Relaxed structures from a DFT study of the Si vacancy at the C core of the basal 90° Shockley partial in SiC (P63mc)

They can include metastable forms and reference structures, such as a clean host or a free molecule. Learned potentials proposed many of the starting structures, and made any amorphous part.

The defect in the dipole's cell (C448Si447), relaxed in r2SCAN:
895
Lattice="19.5304 -20.1947 -1.4829 17.7455 20.1947 1.5496 0 0 12.3107" pbc="T T T"
Si 5.283 -2.222 -0.068
C 19.098 -17.972 -0.025
Si 20.901 -17.354 -0.022
C 20.983 -15.457 0
C 15.687 -15.422 -0.01
Si 17.463 -14.803 -0.002
Si 22.779 -14.839 0.006
C 17.499 -12.907 0.017
C 22.816 -12.931 0.029
Si 15.737 -12.274 0.016
Si 21.044 -12.293 0.026
Si 26.391 -12.33 0.048
C 10.429 -10.401 0.021
C 15.736 -10.393 0.032
C 21.054 -10.396 0.042
Si 13.965 -9.774 0.03
Si 19.275 -9.763 0.041
C 8.652 -7.928 0.002
C 13.943 -7.894 0.045
Si 10.419 -7.337 0.038
C 31.808 -5.32 0.029
Si 6.938 -4.793 -0.008
Si 28.177 -4.579 0.037
C 33.727 -2.813 -0.003
C 28.166 -2.603 0.002
Si 31.961 -2.15 -0.02
C 26.4 -10.408 0.054
Si 24.621 -9.757 0.052
C 19.252 -7.865 0.057
C 24.616 -7.838 0.065
C 29.971 -7.831 0.052
Si 15.701 -7.258 0.054
Si 21.025 -7.235 0.064
Si 26.399 -7.184 0.067
C 10.42 -5.472 0.051
C 15.649 -5.374 0.076
C 20.97 -5.341 0.084
C 26.382 -5.26 0.08
Si 12.15 -4.804 0.068
Si 17.398 -4.728 0.083
Si 22.739 -4.695 0.093
C 7.036 -2.91 0.069
C 12.045 -2.922 0.132
C 17.282 -2.835 0.105
C 22.622 -2.8 0.122
Si 10.266 -2.372 0.145
Si 15.49 -2.217 0.111
Si 20.796 -2.187 0.114
Si 26.225 -2.076 0.131
C 15.273 -0.333 0.138
C 20.581 -0.303 0.133
Si 18.777 0.324 0.12
C 10.03 -0.496 0.223
Si 13.454 0.281 0.167
Si 24.049 0.372 0.192
C 25.841 -0.219 0.3
C 7.653 -0.873 1.336
C 29.615 -0.193 1.304
C 7.418 -2.222 1.41
Si 4.705 0.266 1.386
Si 31.405 0.387 1.428
Si 6.798 2.705 1.447
Si 18.242 -17.335 1.516
C 23.658 -15.482 1.543
C 18.327 -15.442 1.535
Si 14.833 -14.774 1.531
Si 20.112 -14.817 1.541
Si 7.786 -7.312 1.533
C 7.819 -5.431 1.512
C 4.397 -2.888 1.468
C 30.992 -2.76 1.532
Si 2.684 -2.211 1.468
Si 34.66 -2.186 1.531
Si 29.204 -2.051 1.501
C 2.867 -0.321 1.452
C 34.866 -0.292 1.495
Si 36.67 0.33 1.511
C 4.939 2.165 1.451
C 31.582 2.278 1.501
Si 33.358 2.883 1.517
Si 28.165 3.026 1.526
C 6.833 4.636 1.497
C 28.178 4.876 1.541
Si 29.948 5.457 1.54
Si 10.429 10.431 1.544
C 15.797 12.308 1.532
C 21.105 12.292 1.538
Si 17.581 12.932 1.53
Si 22.875 12.908 1.537
Si 12.239 12.971 1.529
C 17.637 14.823 1.51
C 22.916 14.783 1.521
Si 14.093 15.484 1.506
Si 19.427 15.453 1.506
C 19.538 17.346 1.479
Si 17.798 17.995 1.477
C 25.492 -12.963 1.579
C 14.856 -12.889 1.551
C 20.152 -12.916 1.561
Si 13.092 -12.265 1.55
Si 18.385 -12.285 1.559
Si 23.716 -12.308 1.572
C 13.087 -10.396 1.565
C 18.389 -10.395 1.576
C 23.727 -10.399 1.586
Si 11.314 -9.794 1.562
Si 16.616 -9.764 1.574
Si 21.945 -9.761 1.585
Si 27.291 -9.757 1.596
C 11.303 -7.926 1.57
C 16.59 -7.874 1.591
C 21.929 -7.855 1.601
C 27.295 -7.826 1.602
Si 13.059 -7.29 1.584
Si 18.355 -7.244 1.599
Si 23.708 -7.215 1.607
Si 29.077 -7.176 1.59
C 13.023 -5.414 1.605
C 18.297 -5.355 1.619
C 23.666 -5.314 1.626
C 29.089 -5.24 1.578
Si 9.566 -4.816 1.567
Si 14.759 -4.748 1.617
Si 20.057 -4.715 1.627
Si 30.92 -4.662 1.565
Si 25.445 -4.649 1.63
C 14.65 -2.855 1.644
C 19.936 -2.821 1.65
Si 18.13 -2.2 1.647
C 10.529 2.093 1.635
C 15.947 2.202 1.639
C 21.253 2.232 1.64
C 26.43 2.395 1.637
Si 12.318 2.769 1.635
Si 17.709 2.839 1.632
Si 22.99 2.881 1.642
C 12.247 4.67 1.596
C 17.621 4.728 1.606
C 22.925 4.767 1.608
Si 8.632 5.267 1.556
Si 14.028 5.331 1.597
Si 19.385 5.369 1.604
Si 24.666 5.44 1.595
C 8.64 7.204 1.553
C 13.996 7.238 1.575
C 19.343 7.261 1.581
C 24.646 7.312 1.576
C 29.953 7.329 1.559
Si 12.207 7.86 1.568
Si 17.561 7.881 1.576
Si 22.872 7.905 1.579
Si 28.18 7.932 1.561
C 12.207 9.774 1.551
C 17.551 9.771 1.557
C 22.861 9.78 1.564
Si 15.776 10.407 1.551
Si 21.091 10.406 1.557
Si 26.398 10.397 1.563
C 25.351 -2.747 1.667
Si 12.872 -2.244 1.651
Si 23.489 -2.157 1.666
C 12.567 -0.376 1.729
C 17.927 -0.315 1.661
C 23.221 -0.278 1.717
Si 16.117 0.311 1.669
Si 21.423 0.34 1.676
Si 10.679 0.2 1.777
Si 26.623 0.548 1.881
C 7.041 -2.915 2.811
Si 28.829 0.552 2.808
Si 7.269 0.145 2.852
Si 6.934 -4.795 3.002
Si 5.294 -2.245 2.974
C 5.456 -0.36 2.982
C 32.228 -0.262 2.981
Si 2.035 0.316 2.987
Si 34.026 0.349 3.029
C 7.656 2.047 2.987
C 2.232 2.208 3.001
C 29.006 2.4 3.043
Si 4.054 2.813 2.993
Si 30.765 2.947 3.047
Si 5.935 5.307 3.036
C 14.969 14.839 3.049
Si 22.053 15.43 3.048
Si 16.771 15.465 3.045
C 16.883 17.361 3.023
C 19.096 -17.971 3.056
Si 20.898 -17.349 3.06
C 20.983 -15.454 3.079
C 15.687 -15.422 3.068
Si 17.463 -14.802 3.076
Si 22.779 -14.836 3.086
C 17.499 -12.907 3.095
C 22.817 -12.929 3.107
Si 15.737 -12.274 3.093
Si 21.044 -12.292 3.104
Si 26.39 -12.33 3.126
C 10.428 -10.4 3.096
C 15.736 -10.393 3.109
C 21.054 -10.395 3.12
C 26.399 -10.408 3.131
Si 13.964 -9.773 3.107
Si 19.275 -9.763 3.119
Si 24.62 -9.757 3.129
C 8.651 -7.925 3.077
C 13.942 -7.893 3.121
C 19.252 -7.865 3.135
C 24.616 -7.838 3.143
C 29.971 -7.831 3.13
Si 10.415 -7.326 3.093
Si 15.7 -7.256 3.132
Si 21.025 -7.234 3.142
Si 26.399 -7.184 3.145
C 10.41 -5.449 3.111
C 31.807 -5.32 3.107
Si 12.151 -4.81 3.147
Si 28.177 -4.579 3.115
C 33.727 -2.813 3.076
C 28.166 -2.603 3.08
Si 31.96 -2.15 3.058
C 34.201 2.24 3.054
Si 9.528 2.66 3.127
C 9.524 4.601 3.113
C 14.941 4.708 3.142
C 20.281 4.741 3.147
C 25.547 4.84 3.134
C 30.811 4.822 3.074
Si 11.319 5.283 3.125
Si 16.715 5.354 3.14
Si 22.035 5.388 3.143
Si 27.301 5.475 3.09
C 11.311 7.209 3.107
C 16.674 7.252 3.118
C 21.999 7.275 3.12
C 27.296 7.338 3.098
Si 9.531 7.853 3.093
Si 14.887 7.871 3.112
Si 20.223 7.889 3.117
Si 25.522 7.925 3.111
C 9.537 9.779 3.083
C 14.882 9.77 3.093
C 20.21 9.773 3.098
C 25.515 9.789 3.103
Si 13.104 10.413 3.087
Si 18.438 10.405 3.092
Si 23.745 10.407 3.097
C 13.124 12.325 3.071
C 18.456 12.299 3.072
C 23.756 12.29 3.079
Si 14.917 12.943 3.067
Si 20.231 12.922 3.071
C 20.278 14.805 3.05
C 15.646 -5.371 3.153
C 20.97 -5.341 3.162
C 26.382 -5.261 3.158
Si 17.396 -4.726 3.161
Si 22.739 -4.695 3.171
C 12.073 -2.926 3.172
C 17.276 -2.834 3.182
C 22.622 -2.8 3.2
Si 10.332 -2.376 3.246
Si 15.482 -2.215 3.186
Si 20.796 -2.187 3.192
Si 26.225 -2.076 3.209
C 15.252 -0.332 3.21
C 20.581 -0.303 3.21
Si 13.419 0.279 3.245
Si 18.777 0.324 3.197
C 13.253 2.168 3.184
C 18.612 2.217 3.174
C 23.869 2.264 3.187
Si 15.027 2.817 3.172
Si 20.363 2.855 3.174
Si 25.571 2.976 3.173
Si 24.05 0.372 3.27
C 9.823 -0.571 3.437
C 25.842 -0.219 3.377
C 8.261 -0.557 4.199
Si 7.868 -2.376 4.446
C 29.614 -0.193 4.382
C 4.433 -2.882 4.535
Si 2.697 -2.216 4.543
C 2.869 -0.322 4.535
Si 4.672 0.294 4.513
Si 31.404 0.388 4.506
C 4.916 2.18 4.541
Si 6.761 2.748 4.533
C 17.974 19.889 4.541
Si 18.241 -17.333 4.596
C 23.656 -15.476 4.627
C 18.327 -15.441 4.613
Si 14.832 -14.773 4.609
Si 20.112 -14.815 4.621
C 14.855 -12.888 4.629
C 20.152 -12.915 4.64
Si 13.091 -12.264 4.628
Si 18.385 -12.284 4.637
C 13.085 -10.394 4.641
Si 11.311 -9.789 4.635
C 11.296 -7.918 4.638
Si 7.759 -7.324 4.605
C 7.77 -5.459 4.574
Si 30.92 -4.662 4.643
C 30.992 -2.76 4.61
Si 34.658 -2.186 4.611
Si 29.204 -2.051 4.579
C 34.862 -0.292 4.577
Si 36.664 0.331 4.595
C 31.582 2.278 4.579
Si 33.357 2.883 4.595
Si 28.165 3.027 4.603
C 6.819 4.658 4.579
C 28.178 4.876 4.618
Si 8.625 5.269 4.636
Si 29.948 5.457 4.617
C 8.638 7.205 4.631
C 29.953 7.329 4.636
Si 12.204 7.857 4.644
Si 28.18 7.933 4.638
C 12.206 9.772 4.627
C 17.551 9.771 4.634
C 22.861 9.78 4.636
Si 10.428 10.431 4.621
Si 15.776 10.406 4.628
Si 21.091 10.406 4.632
Si 26.398 10.399 4.639
C 15.797 12.308 4.609
C 21.105 12.292 4.611
Si 17.581 12.932 4.607
Si 22.876 12.906 4.612
Si 12.239 12.971 4.607
C 17.636 14.822 4.589
C 22.916 14.78 4.586
Si 14.093 15.484 4.584
Si 19.425 15.452 4.585
C 19.533 17.346 4.564
Si 17.793 17.995 4.561
C 25.491 -12.958 4.66
Si 23.714 -12.306 4.652
C 18.389 -10.394 4.653
C 23.727 -10.398 4.665
Si 16.615 -9.764 4.652
Si 21.944 -9.761 4.663
Si 27.29 -9.758 4.674
C 16.589 -7.873 4.668
C 21.929 -7.855 4.678
C 27.294 -7.827 4.68
Si 13.055 -7.29 4.66
Si 18.355 -7.244 4.676
Si 23.708 -7.215 4.685
Si 29.077 -7.177 4.668
C 13.018 -5.415 4.684
C 18.296 -5.355 4.696
C 23.666 -5.314 4.703
C 29.089 -5.24 4.655
Si 9.533 -4.904 4.667
Si 14.755 -4.749 4.695
Si 20.056 -4.715 4.704
Si 25.446 -4.649 4.708
C 9.54 -3.076 4.708
C 14.642 -2.857 4.719
C 19.935 -2.821 4.726
C 25.351 -2.747 4.745
Si 12.86 -2.251 4.745
Si 18.128 -2.2 4.723
Si 23.489 -2.157 4.743
C 17.923 -0.315 4.734
Si 16.11 0.31 4.74
C 10.502 2.065 4.704
C 15.946 2.201 4.714
C 21.254 2.232 4.718
C 26.43 2.395 4.714
Si 12.303 2.76 4.707
Si 17.708 2.839 4.708
Si 22.991 2.881 4.719
C 12.237 4.662 4.673
C 17.62 4.727 4.683
C 22.925 4.767 4.685
Si 14.023 5.327 4.673
Si 19.384 5.368 4.681
Si 24.666 5.44 4.672
C 13.993 7.234 4.652
C 19.343 7.261 4.658
C 24.646 7.312 4.653
Si 17.561 7.881 4.654
Si 22.872 7.905 4.654
C 12.556 -0.38 4.807
C 23.222 -0.278 4.795
Si 21.425 0.34 4.753
Si 10.673 0.172 4.918
Si 26.623 0.548 4.959
Si 7.467 0.203 5.853
Si 28.828 0.552 5.885
C 7.007 -2.97 6.036
C 5.594 -0.36 5.992
C 19.096 -17.97 6.134
Si 20.898 -17.348 6.142
C 15.687 -15.421 6.145
Si 6.925 -4.839 6.112
Si 5.32 -2.25 6.062
Si 31.959 -2.15 6.136
C 32.225 -0.262 6.059
Si 2.041 0.318 6.073
Si 34.023 0.349 6.108
C 7.679 2.094 6.061
C 2.23 2.21 6.083
C 34.2 2.241 6.133
C 29.006 2.4 6.121
Si 4.047 2.823 6.084
Si 30.765 2.948 6.125
Si 5.931 5.317 6.123
C 13.124 12.325 6.148
C 18.457 12.3 6.148
Si 14.917 12.943 6.145
Si 20.233 12.922 6.147
C 14.969 14.839 6.127
C 20.286 14.807 6.126
Si 22.066 15.425 6.121
Si 16.771 15.464 6.124
C 16.882 17.361 6.104
C 20.983 -15.453 6.159
Si 17.462 -14.801 6.154
Si 22.78 -14.836 6.17
C 17.498 -12.906 6.172
C 22.817 -12.929 6.188
Si 15.737 -12.274 6.171
Si 21.044 -12.292 6.183
Si 26.391 -12.332 6.208
C 10.428 -10.399 6.173
C 15.735 -10.393 6.186
C 21.054 -10.395 6.198
C 26.4 -10.409 6.211
Si 13.963 -9.774 6.184
Si 19.275 -9.763 6.196
Si 24.621 -9.758 6.208
C 8.642 -7.93 6.152
C 13.939 -7.894 6.198
C 19.251 -7.865 6.212
C 24.616 -7.838 6.221
C 29.971 -7.831 6.208
Si 10.415 -7.344 6.184
Si 15.697 -7.257 6.209
Si 21.025 -7.234 6.22
Si 26.399 -7.184 6.222
C 10.406 -5.495 6.201
C 15.644 -5.372 6.23
C 20.969 -5.341 6.239
C 26.382 -5.261 6.236
C 31.807 -5.32 6.185
Si 12.136 -4.815 6.228
Si 17.394 -4.727 6.238
Si 22.739 -4.696 6.248
Si 28.177 -4.579 6.192
C 33.725 -2.813 6.154
C 28.166 -2.603 6.157
C 18.613 2.216 6.25
Si 9.541 2.677 6.209
Si 15.025 2.816 6.246
C 9.531 4.611 6.191
C 14.94 4.707 6.218
C 20.281 4.741 6.224
C 25.547 4.84 6.212
C 30.811 4.823 6.151
Si 11.322 5.287 6.204
Si 16.714 5.354 6.216
Si 22.035 5.388 6.219
Si 27.302 5.475 6.168
C 11.313 7.211 6.185
C 16.674 7.251 6.195
C 22 7.275 6.196
C 27.296 7.338 6.175
Si 9.531 7.854 6.171
Si 14.886 7.871 6.188
Si 20.223 7.889 6.193
Si 25.522 7.925 6.187
C 9.537 9.779 6.161
C 14.882 9.77 6.169
C 20.21 9.772 6.174
C 25.513 9.788 6.178
Si 13.104 10.413 6.163
Si 18.439 10.406 6.169
Si 23.739 10.398 6.174
C 23.74 12.272 6.155
C 12.075 -2.932 6.268
C 17.275 -2.835 6.258
C 22.622 -2.8 6.277
Si 10.312 -2.401 6.303
Si 15.479 -2.217 6.264
Si 20.796 -2.187 6.268
Si 26.225 -2.076 6.287
C 15.255 -0.334 6.284
C 20.582 -0.303 6.285
Si 13.424 0.276 6.322
Si 18.779 0.324 6.27
Si 24.05 0.372 6.348
C 13.249 2.166 6.255
C 23.869 2.264 6.265
Si 20.363 2.855 6.251
Si 25.571 2.976 6.251
C 25.842 -0.218 6.455
C 9.891 -0.578 6.573
C 8.304 -0.561 7.267
C 29.613 -0.193 7.46
C 4.437 -2.875 7.616
Si 7.881 -2.384 7.595
Si 2.707 -2.215 7.622
C 2.92 -0.321 7.593
Si 4.753 0.286 7.568
Si 31.403 0.388 7.584
C 4.938 2.176 7.612
Si 6.779 2.753 7.618
C 19.546 17.345 7.639
Si 17.8 17.994 7.638
C 17.98 19.889 7.621
Si 18.241 -17.333 7.673
C 23.662 -15.486 7.706
C 18.326 -15.441 7.691
Si 14.832 -14.773 7.687
Si 20.111 -14.816 7.699
C 25.494 -12.969 7.743
C 14.856 -12.889 7.706
C 20.151 -12.915 7.717
Si 13.092 -12.265 7.706
Si 18.384 -12.284 7.715
Si 23.718 -12.31 7.732
C 13.087 -10.397 7.72
C 18.389 -10.394 7.731
C 23.728 -10.4 7.743
Si 11.312 -9.796 7.716
Si 16.615 -9.764 7.729
Si 21.945 -9.762 7.741
C 11.298 -7.933 7.724
C 16.588 -7.873 7.745
Si 7.759 -7.336 7.69
Si 13.053 -7.294 7.739
Si 29.077 -7.176 7.746
C 7.771 -5.479 7.672
C 29.089 -5.24 7.733
Si 9.534 -4.913 7.747
Si 30.92 -4.662 7.721
C 30.991 -2.76 7.688
Si 34.66 -2.186 7.687
Si 29.204 -2.051 7.657
C 34.862 -0.292 7.653
Si 36.663 0.332 7.671
C 31.582 2.278 7.657
Si 33.357 2.884 7.673
Si 28.165 3.027 7.681
C 6.826 4.661 7.661
C 28.178 4.877 7.696
Si 8.631 5.272 7.716
Si 24.666 5.44 7.749
Si 29.948 5.458 7.695
C 8.64 7.206 7.71
C 13.995 7.237 7.73
C 19.344 7.261 7.735
C 24.646 7.311 7.73
C 29.953 7.329 7.713
Si 12.206 7.859 7.721
Si 17.562 7.881 7.73
Si 22.871 7.902 7.732
Si 28.18 7.934 7.715
C 12.207 9.773 7.705
C 17.552 9.772 7.711
C 22.859 9.774 7.715
Si 10.429 10.431 7.699
Si 15.777 10.407 7.705
Si 21.089 10.402 7.71
Si 26.395 10.397 7.716
C 15.798 12.308 7.686
C 21.099 12.287 7.69
Si 17.583 12.932 7.684
Si 22.868 12.894 7.691
Si 12.239 12.971 7.684
C 17.64 14.823 7.666
C 22.905 14.767 7.668
Si 14.093 15.484 7.662
Si 19.431 15.451 7.663
Si 27.291 -9.757 7.752
C 21.929 -7.856 7.756
C 27.295 -7.826 7.758
Si 18.354 -7.244 7.753
Si 23.708 -7.215 7.762
C 13.018 -5.421 7.761
C 18.296 -5.355 7.773
C 23.666 -5.314 7.781
Si 14.753 -4.752 7.773
Si 20.056 -4.715 7.781
Si 25.445 -4.649 7.785
C 9.55 -3.087 7.813
C 14.651 -2.86 7.801
C 19.935 -2.822 7.803
C 25.351 -2.747 7.822
Si 12.868 -2.261 7.82
Si 18.128 -2.201 7.799
Si 23.489 -2.157 7.821
C 17.932 -0.316 7.807
Si 16.125 0.309 7.81
Si 21.423 0.34 7.83
C 10.52 2.074 7.786
C 15.95 2.201 7.787
C 21.253 2.232 7.795
C 26.43 2.395 7.792
Si 12.312 2.765 7.785
Si 17.71 2.839 7.783
Si 22.99 2.881 7.797
C 12.244 4.667 7.75
C 17.622 4.728 7.759
C 22.925 4.767 7.763
Si 14.026 5.33 7.751
Si 19.385 5.369 7.758
C 12.592 -0.381 7.888
C 23.221 -0.278 7.872
Si 10.717 0.175 8.012
Si 26.622 0.548 8.037
Si 7.497 0.201 8.948
Si 28.828 0.552 8.964
C 5.625 -0.365 9.076
C 32.226 -0.262 9.137
Si 2.057 0.316 9.136
C 7.703 2.087 9.141
C 19.098 -17.971 9.209
Si 20.902 -17.352 9.214
C 20.984 -15.456 9.234
C 15.687 -15.422 9.223
Si 17.462 -14.802 9.231
Si 22.78 -14.84 9.245
Si 15.737 -12.274 9.249
C 8.643 -7.933 9.238
Si 6.927 -4.839 9.206
C 7.009 -2.968 9.178
C 33.726 -2.813 9.231
C 28.165 -2.603 9.235
Si 5.324 -2.249 9.155
Si 31.96 -2.15 9.214
Si 34.024 0.349 9.185
C 2.241 2.208 9.157
C 34.199 2.241 9.21
C 29.006 2.4 9.199
Si 4.067 2.808 9.167
Si 30.765 2.948 9.203
C 30.81 4.823 9.229
Si 5.941 5.298 9.213
Si 27.302 5.475 9.245
Si 9.533 7.855 9.249
C 9.538 9.78 9.239
C 14.884 9.771 9.247
Si 13.105 10.414 9.241
Si 18.439 10.405 9.247
C 13.125 12.326 9.226
C 18.456 12.3 9.227
C 23.737 12.266 9.234
Si 14.918 12.943 9.222
Si 20.232 12.921 9.226
C 14.971 14.839 9.204
C 20.287 14.807 9.206
Si 22.066 15.426 9.202
Si 16.773 15.464 9.202
C 16.885 17.36 9.179
C 17.498 -12.907 9.25
C 22.816 -12.931 9.264
Si 21.044 -12.293 9.26
Si 26.392 -12.33 9.285
C 10.428 -10.401 9.254
C 15.736 -10.393 9.264
C 21.054 -10.396 9.275
C 26.4 -10.408 9.288
Si 13.963 -9.774 9.263
Si 19.275 -9.763 9.274
Si 24.621 -9.758 9.285
C 13.94 -7.894 9.277
C 19.251 -7.865 9.29
C 24.616 -7.838 9.298
C 29.971 -7.83 9.285
Si 10.416 -7.347 9.264
Si 15.698 -7.258 9.287
Si 21.025 -7.235 9.297
Si 26.399 -7.184 9.3
C 10.409 -5.499 9.285
C 15.647 -5.374 9.307
C 20.97 -5.341 9.316
C 26.382 -5.26 9.313
C 31.808 -5.32 9.262
Si 12.141 -4.819 9.305
Si 17.396 -4.728 9.315
Si 22.739 -4.696 9.326
Si 28.177 -4.579 9.27
C 17.28 -2.836 9.338
Si 15.487 -2.219 9.342
Si 20.796 -2.187 9.346
Si 18.777 0.324 9.35
C 13.269 2.17 9.328
C 18.611 2.216 9.328
C 23.869 2.264 9.343
Si 9.564 2.68 9.287
Si 15.036 2.822 9.321
Si 20.362 2.854 9.329
Si 25.571 2.977 9.329
C 9.54 4.614 9.27
C 14.947 4.712 9.295
C 20.281 4.741 9.302
C 25.547 4.84 9.29
Si 11.328 5.292 9.281
Si 16.718 5.356 9.293
Si 22.035 5.387 9.298
C 11.315 7.215 9.262
C 16.677 7.253 9.272
C 22 7.274 9.275
C 27.297 7.338 9.253
Si 14.889 7.873 9.266
Si 20.223 7.888 9.272
Si 25.522 7.924 9.266
C 20.209 9.771 9.253
C 25.513 9.787 9.258
Si 23.737 10.394 9.253
C 12.086 -2.943 9.351
C 22.622 -2.8 9.354
Si 10.327 -2.413 9.383
Si 26.225 -2.076 9.364
C 15.29 -0.335 9.354
C 20.581 -0.303 9.364
Si 13.483 0.28 9.379
Si 24.049 0.372 9.425
C 25.841 -0.219 9.533
C 9.954 -0.593 9.641
C 8.413 -0.568 10.314
C 29.613 -0.193 10.538
Si 18.242 -17.335 10.749
C 4.433 -2.888 10.694
Si 7.876 -2.359 10.725
Si 2.707 -2.211 10.698
Si 29.204 -2.051 10.735
C 2.902 -0.323 10.652
C 34.866 -0.292 10.728
Si 4.765 0.264 10.673
Si 36.671 0.331 10.743
Si 31.404 0.388 10.661
C 4.957 2.16 10.697
C 31.582 2.278 10.734
Si 6.818 2.678 10.724
C 17.64 14.823 10.744
C 22.906 14.766 10.748
Si 14.094 15.484 10.739
Si 19.431 15.452 10.741
C 19.547 17.346 10.714
Si 17.803 17.995 10.712
C 17.987 19.89 10.685
C 23.661 -15.486 10.778
C 18.327 -15.442 10.767
Si 14.832 -14.774 10.765
Si 20.111 -14.817 10.775
C 25.493 -12.967 10.815
C 14.856 -12.889 10.784
C 20.151 -12.917 10.794
Si 13.091 -12.265 10.784
Si 18.384 -12.285 10.793
Si 23.717 -12.309 10.807
C 13.087 -10.396 10.798
C 18.389 -10.395 10.809
C 23.728 -10.4 10.82
Si 11.313 -9.794 10.797
Si 16.615 -9.764 10.807
Si 21.945 -9.762 10.818
Si 27.292 -9.757 10.829
C 11.3 -7.926 10.808
C 16.589 -7.874 10.823
C 21.929 -7.856 10.834
C 27.295 -7.826 10.835
Si 7.758 -7.327 10.773
Si 13.057 -7.292 10.819
Si 18.355 -7.244 10.831
Si 23.708 -7.215 10.84
Si 29.078 -7.176 10.823
C 7.769 -5.465 10.765
C 13.024 -5.418 10.842
C 29.089 -5.24 10.811
Si 9.533 -4.909 10.821
Si 30.92 -4.662 10.798
C 30.992 -2.76 10.765
Si 34.66 -2.186 10.763
Si 33.357 2.883 10.75
Si 28.165 3.027 10.759
C 6.842 4.621 10.754
C 12.255 4.675 10.827
C 17.622 4.728 10.838
C 22.925 4.767 10.841
C 28.178 4.876 10.774
Si 8.636 5.269 10.795
Si 14.033 5.335 10.828
Si 19.385 5.369 10.836
Si 24.666 5.439 10.827
Si 29.948 5.457 10.773
C 8.64 7.205 10.787
C 13.999 7.24 10.807
C 19.344 7.261 10.814
C 24.646 7.311 10.809
C 29.953 7.329 10.792
Si 12.209 7.863 10.799
Si 17.562 7.882 10.809
Si 22.871 7.902 10.811
Si 28.18 7.933 10.794
C 12.208 9.775 10.782
C 17.552 9.772 10.79
C 22.858 9.774 10.795
Si 10.429 10.432 10.777
Si 15.777 10.407 10.783
Si 21.089 10.402 10.789
Si 26.395 10.395 10.797
C 15.798 12.308 10.765
C 21.099 12.286 10.769
Si 17.583 12.932 10.763
Si 22.869 12.894 10.769
Si 12.239 12.971 10.762
C 18.297 -5.356 10.851
C 23.665 -5.314 10.859
Si 14.76 -4.752 10.851
Si 20.057 -4.715 10.859
Si 25.445 -4.649 10.863
C 9.539 -3.089 10.908
C 14.652 -2.863 10.885
C 19.937 -2.822 10.882
C 25.351 -2.747 10.9
Si 12.871 -2.26 10.894
Si 18.131 -2.201 10.878
Si 23.488 -2.157 10.899
C 12.68 -0.38 10.928
C 17.93 -0.316 10.891
Si 16.122 0.31 10.896
Si 21.422 0.34 10.909
C 10.56 2.08 10.856
C 15.948 2.202 10.869
C 21.253 2.232 10.873
C 26.429 2.395 10.87
Si 12.333 2.777 10.857
Si 17.71 2.839 10.863
Si 22.99 2.881 10.875
C 23.221 -0.278 10.95
Si 10.877 0.177 11.018
Si 26.622 0.548 11.115
Si 28.828 0.552 12.041
Si 8.155 0.081 12.137
C 5.462 -0.411 12.183
C 32.228 -0.262 12.214
Si 2.058 0.31 12.208
C 2.239 2.205 12.23
Si 4.064 2.805 12.231
Si 34.027 0.349 12.261
C 7.809 2.016 12.26
C 34.2 2.24 12.287
C 29.006 2.4 12.276
Si 30.765 2.947 12.28
C 9.555 4.628 12.343
C 30.811 4.822 12.307
Si 5.939 5.301 12.278
Si 27.301 5.475 12.323
C 11.319 7.219 12.339
C 27.296 7.337 12.332
Si 9.534 7.854 12.326
Si 14.889 7.873 12.345
Si 25.522 7.924 12.344
C 9.538 9.78 12.316
C 14.883 9.771 12.326
C 20.21 9.772 12.332
C 25.513 9.787 12.338
Si 13.105 10.414 12.32
Si 18.439 10.406 12.326
Si 23.738 10.398 12.331
C 13.124 12.326 12.304
C 18.457 12.3 12.306
C 23.739 12.271 12.314
Si 14.917 12.943 12.3
Si 20.233 12.922 12.305
C 14.97 14.839 12.281
C 20.286 14.806 12.285
Si 22.067 15.427 12.28
Si 16.772 15.465 12.278
C 16.884 17.361 12.254
C 13.26 2.17 12.416
C 18.612 2.216 12.407
C 23.868 2.264 12.42
Si 9.601 2.706 12.362
Si 15.032 2.82 12.404
Si 20.362 2.854 12.407
Si 25.57 2.976 12.407
C 14.944 4.71 12.374
C 20.281 4.741 12.38
C 25.547 4.84 12.368
Si 11.336 5.299 12.358
Si 16.717 5.355 12.372
Si 22.035 5.388 12.376
C 16.676 7.253 12.351
C 22 7.275 12.354
Si 20.223 7.889 12.351
C 17.986 19.889 13.764
